Relaxed surfaces of Sn5Se8 (R-3m)

Miller indices refer to the conventional cell with roughly a = 7.9 Å, c = 20.8 Å. A slab's termination, or an adsorbate's site, needn't be the most stable one. Unless it was free, the lattice is the bulk crystal's, which may come from another functional.

A (12-38) slab (48 Se and 30 Sn atoms), relaxed in r2SCAN+rVV10 with the first 32 atoms held:
78
Lattice="11.2342 0 0 -0.4613 17.8659 0 0 0 24.8993" pbc="T T F"
Se 5.458 6.247 10.67
Sn 8.253 6.267 10.685
Se 11.047 6.287 10.7
Se 5.228 15.176 10.678
Sn 8.022 15.2 10.685
Se 10.816 15.224 10.691
Se 2.745 3.537 11.536
Sn 5.502 3.602 11.567
Se 8.258 3.666 11.599
Se 2.484 12.517 11.559
Sn 5.271 12.535 11.567
Sn 10.888 12.535 11.567
Se 8.059 12.552 11.576
Sn 2.751 0.936 12.45
Se 11.191 0.916 12.435
Se 10.96 9.845 12.443
Sn 2.52 9.869 12.45
Se 5.545 0.956 12.465
Se 5.314 9.893 12.456
Se 2.557 7.221 13.341
Sn 5.386 7.203 13.332
Se 8.216 7.186 13.324
Sn 11.004 7.203 13.332
Se 8.016 16.072 13.301
Sn 10.773 16.136 13.332
Se 2.295 16.2 13.364
Se 5.458 4.514 14.208
Sn 8.253 4.537 14.215
Se 11.047 4.561 14.221
Se 5.228 13.451 14.2
Sn 8.022 13.47 14.215
Se 10.816 13.49 14.229
Se 4.937 16.543 6.995
Sn 8.379 7.933 7.226
Se -0.121 7.952 7.273
Se 2.804 13.714 7.556
Se 2.625 4.983 7.696
Sn 5.311 5.49 8.025
Se 8.318 5.329 8.115
Sn -0.072 5.343 8.178
Se 7.911 14.12 8.239
Sn 5.306 14.233 8.214
Se 0.024 2.443 8.565
Se 5.364 2.856 8.824
Se -0.152 11.51 8.894
Se 5.278 11.526 9.035
Sn 2.606 2.73 9.071
Sn 2.592 11.651 9.068
Sn 5.208 17.712 9.277
Se 2.764 0.078 9.805
Se 8.299 8.83 9.807
Sn -0.197 8.987 9.778
Se 2.522 9.003 9.834
Sn 11.074 0.117 9.857
Se 7.952 17.79 9.88
Sn 5.607 1.706 15.041
Se 2.583 10.712 15.031
Se 8.025 10.949 14.989
Se 2.802 1.772 15.141
Se 8.403 1.947 15.188
Sn 5.434 10.807 15.24
Sn -0.003 1.914 15.348
Sn 2.554 8.126 15.806
Se -0.194 8.192 15.925
Sn 2.482 16.895 15.863
Se 5.24 8.213 16.023
Se -0.279 16.872 16.093
Se 5.075 17.136 16.286
Sn -0.087 5.59 16.636
Se 7.918 14.706 16.604
Sn 5.117 14.233 16.717
Se 8.46 5.538 16.863
Sn 10.688 14.216 16.9
Se 2.477 14.663 17.178
Se 2.383 6.007 17.316
Se 5.026 11.807 17.637
Sn 8.468 2.979 17.78
Se -0.05 3.137 17.836

A (11-23) slab (32 Se and 20 Sn atoms), relaxed in r2SCAN+rVV10 with the first 20 atoms held:
52
Lattice="8.0249 0 0 3.851 13.0611 0 0 0 26.9988" pbc="T T F"
Se 3.859 8.327 11.319
Se 1.982 1.776 11.35
Se 6.043 1.764 11.375
Se 7.964 8.296 11.383
Sn 4.012 3.549 12.209
Sn 8.025 3.549 12.209
Sn 9.95 10.08 12.209
Se 1.982 5.334 13.044
Se 3.912 11.863 13.036
Se 6.043 5.322 13.069
Se 8.017 11.833 13.1
Sn 6.099 0.568 13.899
Sn 8.025 7.098 13.899
Se 8.033 2.364 14.699
Se 10.006 8.875 14.73
Se 4.113 2.334 14.763
Se 6.043 8.863 14.755
Sn 6.099 4.117 15.589
Sn 4.012 10.647 15.589
Sn 8.025 10.647 15.589
Sn 3.94 5.971 7.101
Sn 5.705 12.733 7.099
Se 3.445 1.806 7.391
Se 5.842 7.683 7.845
Se 9.821 7.42 7.956
Se 7.879 1.237 8.084
Sn 7.733 9.398 8.8
Sn 3.907 9.452 8.763
Sn 1.838 2.89 9.006
Se 3.83 4.768 9.556
Se 5.917 11.483 9.6
Se 8.041 4.717 9.723
Se 9.726 11.366 9.859
Sn 11.786 12.962 10.428
Sn 1.97 6.547 10.504
Se 6.016 12.449 16.33
Se 9.995 12.376 16.362
Se 7.996 5.845 16.538
Se 4.073 5.909 16.517
Sn 6.077 7.67 17.278
Se 6.287 2.831 17.876
Se 3.806 9.266 17.942
Sn 3.747 2.017 18.068
Se 8.006 9.504 18.061
Sn 6.556 11.562 18.703
Sn 3.72 5.716 19.136
Sn 8.098 4.938 19.369
Se 9.741 7.105 19.748
Se 4.361 10.706 19.69
Se 5.975 6.8 19.853
Se 4.076 0.095 19.977
Se 3.165 3.54 20.196

A (01-15) slab (64 Se and 40 Sn atoms), relaxed in r2SCAN+rVV10:
104
Lattice="13.9924 0 0 4.4172 15.0904 0 0 0 27.7011" pbc="T T F"
Sn 13.869 12.298 7.174
Se 1.877 3.571 7.615
Se 4.007 11.091 7.571
Se 12.538 14.567 7.656
Se 11.546 11.13 7.758
Se 10.421 6.973 7.888
Se 3.286 7.207 7.932
Se 5.799 14.708 7.895
Se 9.553 3.442 8.028
Sn 9.472 9.333 8.517
Sn 7.465 2.012 8.642
Se 11.992 0.562 8.865
Sn 14.254 1.991 8.927
Sn 17.631 13.309 8.898
Sn 16.418 9.576 9.043
Sn 10.619 13.293 8.991
Sn 8.607 5.604 9.075
Sn 15.263 5.676 9.055
Se 6.082 4.427 9.549
Se 4.833 0.591 9.597
Se 12.932 4.362 9.647
Se 7.104 8.048 9.624
Se 14.139 8.141 9.639
Se 15.126 12.02 9.632
Se 8.187 12.051 9.58
Sn 4.762 6.762 10.302
Sn 6.98 14.359 10.281
Se 10.308 9.264 11.218
Se 1.361 1.687 11.309
Se 8.116 1.682 11.346
Se 4.702 12.906 11.255
Se 2.381 5.415 11.444
Se 3.507 9.216 11.421
Se 11.497 13.041 11.433
Se 9.317 5.482 11.572
Sn 5.859 0.342 12.149
Sn 13.985 4.016 12.132
Sn 9.206 11.615 12.12
Sn 12.849 0.315 12.174
Sn 6.96 4.111 12.196
Sn 15.228 7.832 12.226
Sn 8.095 7.873 12.176
Sn 16.28 11.705 12.223
Se 12.976 6.472 12.895
Se 4.696 2.684 12.974
Se 5.828 6.527 12.997
Se 7.022 10.237 12.95
Se 14.05 10.178 12.976
Se 8.044 14.002 12.951
Se 11.678 2.843 13.095
Se 14.878 13.945 13.197
Sn 11.584 8.899 13.792
Sn 9.405 1.341 13.909
Se 10.528 11.385 14.504
Se 9.31 7.397 14.606
Se 6.939 0.062 14.725
Se 1.169 3.712 14.705
Se 2.3 7.555 14.727
Se 3.37 11.328 14.75
Se 13.967 0.002 14.751
Se 8.012 3.767 14.806
Sn 5.761 2.408 15.475
Sn 12.894 2.367 15.525
Sn 14.028 6.128 15.505
Sn 8.14 9.924 15.527
Sn 9.126 13.625 15.478
Sn 7.004 6.224 15.569
Sn 15.13 9.897 15.552
Sn 16.199 13.715 15.581
Se 11.672 4.758 16.129
Se 3.489 1.023 16.28
Se 4.616 4.824 16.257
Se 13.908 12.289 16.268
Se 5.635 8.552 16.392
Se 12.873 8.557 16.355
Se 6.711 12.423 16.446
Se 10.68 0.976 16.483
Sn 2.235 3.477 17.399
Sn 4.434 10.971 17.42
Se 6.85 2.099 18.062
Se 13.884 2.191 18.077
Se 8.056 5.878 18.055
Se 16.156 9.648 18.104
Se 10.28 13.31 18.069
Se 17.219 13.279 18.121
Se 14.906 5.813 18.152
Sn 5.725 4.564 18.646
Sn 12.381 4.636 18.626
Sn 4.571 0.664 18.658
Sn 14.786 12.037 18.71
Sn 6.734 8.249 18.774
Se 8.996 9.678 18.836
Sn 7.775 12.021 18.803
Sn 13.523 8.227 19.06
Sn 11.517 0.907 19.184
Se 11.436 6.798 19.673
Se 3.711 3.033 19.769
Se 10.568 3.267 19.813
Se 5.614 10.622 19.806
Se 13.859 14.2 19.944
Se 12.868 10.763 20.045
Se 5.119 6.669 20.086
Se 7.407 14.239 20.13
Sn 11.537 13.032 20.527
